Relaxed structures: P63/mmc Ta3AlC2(0001) on Fm-3m TaN(100)

6 cells of Ta3AlC2(0001) on 5 of TaN(100), with [11-20] along [011]; the film is strained by +0.7% and −3.1% in the plane and +1.1% along its normal. The learned potential PET-MAD placed the film on the substrate, for up to three pairs of terminations. DFT then relaxed up to 6 Å on each side of the interface, with the rest of the substrate held and the rest of the film rigid, and the same atoms of each slab alone.

The interface (12 Al, 24 C, 30 N and 66 Ta atoms), relaxed in r2SCAN+rVV10:
132
Lattice="3.1032 0 0 0 15.5158 0 0 0 44.8" pbc="T T F"
N 2.826 3.003 6.805
N 2.826 6.106 6.805
N 2.826 9.209 6.805
N 2.826 12.312 6.805
N 2.826 15.415 6.805
Ta 1.272 1.448 7.167
Ta 1.272 4.551 7.167
Ta 1.272 7.654 7.167
Ta 1.272 10.757 7.167
Ta 1.272 13.86 7.167
Ta 2.865 3.025 9.092
Ta 2.865 6.128 9.092
Ta 2.865 9.231 9.092
Ta 2.865 12.334 9.092
Ta 2.865 15.437 9.092
N 1.314 1.476 9.343
N 1.314 4.58 9.343
N 1.314 7.683 9.343
N 1.314 10.786 9.343
N 1.314 13.889 9.343
N 2.802 3.011 11.347
N 2.802 6.114 11.347
N 2.802 9.217 11.347
N 2.802 12.32 11.347
N 2.802 15.423 11.347
Ta 1.259 1.462 11.558
Ta 1.259 4.565 11.558
Ta 1.259 7.668 11.558
Ta 1.259 10.771 11.558
Ta 1.259 13.874 11.558
Ta 2.928 12.422 13.542
N 1.363 1.575 13.615
Ta 2.936 3.213 13.554
Ta 2.966 6.13 13.562
Ta 2.965 9.272 13.572
Ta 2.911 15.443 13.644
N 1.413 7.704 13.695
N 1.396 10.84 13.787
N 1.372 13.909 13.89
N 1.399 4.669 13.987
Ta 1.362 1.42 15.727
N 2.927 12.385 15.722
N 2.929 3.016 15.757
Ta 1.341 7.7 15.828
N 2.925 9.266 15.776
N 2.919 6.14 15.887
Ta 1.372 10.917 15.989
N 2.924 15.337 16.031
Ta 1.366 4.584 16.183
Ta 1.369 13.77 16.343
N 1.372 1.662 17.794
N 1.377 7.66 17.893
N 1.373 10.37 17.867
Ta 2.921 0.256 18.322
Ta 2.926 6.094 18.314
Ta 2.921 3.09 18.375
N 1.372 4.604 18.484
N 1.37 14.28 18.5
Ta 2.926 9.075 18.61
Ta 1.367 12.221 18.763
Ta 1.371 4.458 20.707
Ta 1.369 14.666 20.76
Ta 2.92 1.771 20.915
Ta 2.919 7.028 20.993
Ta 1.367 9.58 21.047
Ta 2.919 12.131 21.07
C 1.368 2.665 22.118
C 2.92 5.225 22.147
C 2.919 0.047 22.165
C 1.368 7.832 22.25
C 2.919 10.417 22.308
C 1.367 13.027 22.279
Ta 1.367 0.916 23.504
Ta 2.919 3.503 23.469
Ta 1.367 6.08 23.494
Ta 2.919 13.875 23.548
Ta 2.919 8.669 23.565
Ta 1.367 11.272 23.584
C 2.919 1.772 24.824
C 1.367 4.348 24.833
C 2.919 6.926 24.848
C 1.367 9.523 24.87
C 2.919 12.126 24.872
C 1.367 14.718 24.857
Ta 2.918 0.035 26.123
Ta 1.367 2.622 26.123
Ta 2.918 5.207 26.123
Ta 1.367 7.793 26.123
Ta 2.918 10.379 26.123
Ta 1.367 12.965 26.123
Al 1.368 0.878 28.361
Al 2.92 3.464 28.361
Al 1.368 6.05 28.361
Al 2.92 8.636 28.361
Al 1.368 11.222 28.361
Al 2.92 13.808 28.361
Ta 2.92 0.037 30.599
Ta 1.368 2.623 30.599
Ta 2.92 5.209 30.599
Ta 1.368 7.795 30.599
Ta 2.92 10.381 30.599
Ta 1.368 12.967 30.599
C 2.919 1.778 31.888
C 1.367 4.363 31.888
C 2.919 6.949 31.888
C 1.367 9.535 31.888
C 2.919 12.121 31.888
C 1.367 14.707 31.888
Ta 1.368 0.93 33.204
Ta 2.92 3.516 33.204
Ta 1.368 6.102 33.204
Ta 2.92 8.688 33.204
Ta 1.368 11.274 33.204
Ta 2.92 13.86 33.204
C 2.921 0.081 34.524
C 1.369 2.667 34.524
C 2.921 5.253 34.524
C 1.369 7.838 34.524
C 2.921 10.425 34.524
C 1.369 13.011 34.524
Ta 2.92 1.822 35.791
Ta 1.368 4.408 35.791
Ta 2.92 6.994 35.791
Ta 1.368 9.58 35.791
Ta 2.92 12.166 35.791
Ta 1.368 14.752 35.791
Al 1.371 0.975 37.996
Al 2.922 3.561 37.996
Al 1.371 6.147 37.996
Al 2.922 8.733 37.996
Al 1.371 11.319 37.996
Al 2.922 13.905 37.996

The strained slab of P63/mmc Ta3AlC2(0001) alone (12 Al, 24 C and 36 Ta atoms), relaxed in r2SCAN+rVV10:
72
Lattice="3.1032 0 0 0 15.5158 0 0 0 30.24" pbc="T T F"
Ta 2.891 1.807 6.61
Ta 1.339 4.393 6.61
Ta 2.891 6.979 6.61
Ta 1.339 9.565 6.61
Ta 2.891 12.151 6.61
Ta 1.339 14.737 6.61
C 2.891 0.075 7.843
C 1.339 2.66 7.843
C 2.891 5.247 7.843
C 1.339 7.832 7.843
C 2.891 10.418 7.843
C 1.339 13.004 7.843
Ta 1.339 0.919 9.154
Ta 2.89 3.505 9.154
Ta 1.339 6.091 9.154
Ta 2.89 8.677 9.154
Ta 1.339 11.263 9.154
Ta 2.89 13.849 9.154
C 2.89 1.768 10.494
C 1.339 4.354 10.494
C 2.89 6.94 10.494
C 1.339 9.526 10.494
C 2.89 12.112 10.494
C 1.339 14.698 10.494
Ta 2.89 0.037 11.782
Ta 1.339 2.623 11.782
Ta 2.89 5.209 11.782
Ta 1.339 7.795 11.782
Ta 2.89 10.381 11.782
Ta 1.339 12.967 11.782
Al 1.34 0.88 14.02
Al 2.892 3.466 14.02
Al 1.34 6.052 14.02
Al 2.892 8.638 14.02
Al 1.34 11.224 14.02
Al 2.892 13.809 14.02
Ta 2.892 0.038 16.258
Ta 1.34 2.624 16.258
Ta 2.892 5.21 16.258
Ta 1.34 7.796 16.258
Ta 2.892 10.382 16.258
Ta 1.34 12.968 16.258
C 2.891 1.779 17.547
C 1.339 4.365 17.547
C 2.891 6.951 17.547
C 1.339 9.537 17.547
C 2.891 12.123 17.547
C 1.339 14.709 17.547
Ta 1.34 0.931 18.863
Ta 2.892 3.517 18.863
Ta 1.34 6.103 18.863
Ta 2.892 8.689 18.863
Ta 1.34 11.275 18.863
Ta 2.892 13.861 18.863
C 2.893 0.082 20.183
C 1.341 2.668 20.183
C 2.893 5.254 20.183
C 1.341 7.84 20.183
C 2.893 10.426 20.183
C 1.341 13.012 20.183
Ta 2.892 1.824 21.45
Ta 1.34 4.41 21.45
Ta 2.892 6.996 21.45
Ta 1.34 9.582 21.45
Ta 2.892 12.168 21.45
Ta 1.34 14.754 21.45
Al 1.343 0.977 23.655
Al 2.894 3.563 23.655
Al 1.343 6.149 23.655
Al 2.894 8.735 23.655
Al 1.343 11.321 23.655
Al 2.894 13.907 23.655
